Relaxed structures: In0.125Ga0.875As/In0.125Al0.375Ga0.5As0.75Sb0.25 on GaAs(001)

Each layer is strained to the substrate's lattice, and an alloy is one quasirandom cell.

Bulk In0.125Al0.375Ga0.5As0.75Sb0.25, strained in its (001) plane (6 Al, 12 As, 8 Ga, 2 In and 4 Sb atoms), relaxed in r2SCAN+rVV10:
32
Lattice="7.9917 0 0 0 7.9917 0 0 0 11.9861" pbc="T T T"
Ga 4.08 4.022 0.723
Ga 7.88 4.115 0.787
Ga 4.006 7.955 0.82
In 0 7.883 0.895
Sb 1.999 4.028 2.275
As 5.967 4.02 2.272
As 2.109 7.969 2.389
As 5.885 7.981 2.368
Al 5.974 2.02 3.722
Ga 5.96 5.98 3.74
Ga 2.013 1.944 3.836
Ga 2.029 6.054 3.861
As 4.04 2.009 5.234
As 7.944 1.984 5.205
As 4.031 6 5.218
As 7.959 6.006 5.189
Ga 4.054 4.032 6.628
Al 7.915 4.007 6.621
Al 4.079 7.973 6.633
Al 7.904 7.978 6.644
As 5.976 4.108 8.097
As 5.98 7.863 8.114
Sb 2.016 3.998 8.207
Sb 2.009 7.974 8.228
In 5.9 1.988 9.584
Al 5.965 5.989 9.679
Al 2.158 2.002 9.843
Ga 2.008 5.972 9.883
As 7.922 5.937 11.171
Sb 0.034 2.064 11.268
As 4.044 6.01 11.261
As 4.011 1.969 11.381

A superlattice of the two layers (7 Al, 43 As, 34 Ga, 7 In and 5 Sb atoms), relaxed in r2SCAN:
96
Lattice="7.9917 0 0 0 7.9917 0 0 0 35.248" pbc="T T T"
Ga 0.029 4.016 0.625
Ga 3.975 4 0.705
In 0.002 7.987 0.658
Ga 3.993 7.991 0.701
As 6.017 4.085 2.041
As 1.983 3.995 2.141
As 2.076 0.01 2.214
As 5.911 7.908 2.159
Ga 2.005 2.016 3.612
In 5.992 2.033 3.609
Ga 2.006 5.984 3.598
Ga 5.984 5.968 3.598
As 3.994 5.976 5.035
As 7.991 5.991 5.022
As 0.092 2.001 5.115
As 3.908 2.011 5.122
Ga 0.016 4.015 6.489
Ga 3.979 4.012 6.485
Ga 0.013 7.973 6.482
Ga 3.981 7.973 6.48
As 2.01 4.011 7.903
As 5.98 3.998 7.883
As 1.996 7.978 7.917
As 5.994 7.99 7.896
Ga 2.007 2.011 9.314
Ga 5.98 2.008 9.316
Ga 2.007 5.983 9.315
Ga 5.977 5.985 9.316
As 0.001 2.085 10.707
As 0.01 5.91 10.685
As 3.976 6.001 10.747
As 3.989 1.988 10.766
Ga 0.018 4.013 12.203
Ga 3.984 4.007 12.162
In 0.033 7.98 12.22
Ga 3.961 7.976 12.201
As 2.028 3.996 13.645
As 5.973 4.079 13.564
As 5.889 7.895 13.65
As 2.098 0.003 13.783
Ga 2.052 2.042 15.146
In 5.954 2.008 15.115
Ga 2.04 5.952 15.139
Ga 5.943 5.972 15.105
As 7.973 5.928 16.473
As 0.086 2.072 16.563
As 4.005 5.983 16.624
As 3.923 1.991 16.712
Ga 7.93 4.02 17.984
Ga 4.056 4.006 18.061
In 0.027 7.973 18.082
Ga 3.97 7.967 18.114
As 6.014 3.988 19.504
As 5.911 0.007 19.586
Sb 1.975 4.01 19.576
As 2.078 7.985 19.668
Al 5.982 2.012 20.982
Ga 5.994 5.979 20.953
Ga 2.008 1.938 21.133
Ga 1.999 6.06 21.122
As 4.043 6.001 22.432
As 4.05 2.007 22.5
As 7.934 1.982 22.484
As 7.947 6.008 22.461
Ga 4.056 4.047 23.874
Al 7.909 4.008 23.89
Al 4.08 7.96 23.88
Al 7.896 7.977 23.911
As 5.971 4.111 25.358
As 5.974 7.856 25.368
Sb 2.019 4.002 25.468
Sb 2.008 7.972 25.482
In 5.907 1.982 26.832
Al 5.968 5.991 26.937
Al 2.157 1.998 27.102
Ga 2.003 5.978 27.148
As 7.915 5.944 28.442
Sb 0.03 2.067 28.535
As 4.049 6.022 28.509
As 4.02 1.955 28.625
Ga 4.091 4.02 29.923
Ga 7.868 4.12 30.046
Ga 4.016 7.953 30.074
In 7.973 7.888 30.163
Sb 2.03 4.033 31.474
As 5.934 4.019 31.52
As 2.113 7.97 31.628
As 5.873 7.973 31.663
Ga 2.043 1.964 33.042
Al 5.952 2.037 32.994
Ga 5.924 5.956 33.032
Ga 2.064 6.04 33.078
As 7.982 2.083 34.372
As 0.001 5.922 34.359
As 4.01 2.006 34.518
As 3.989 5.99 34.544
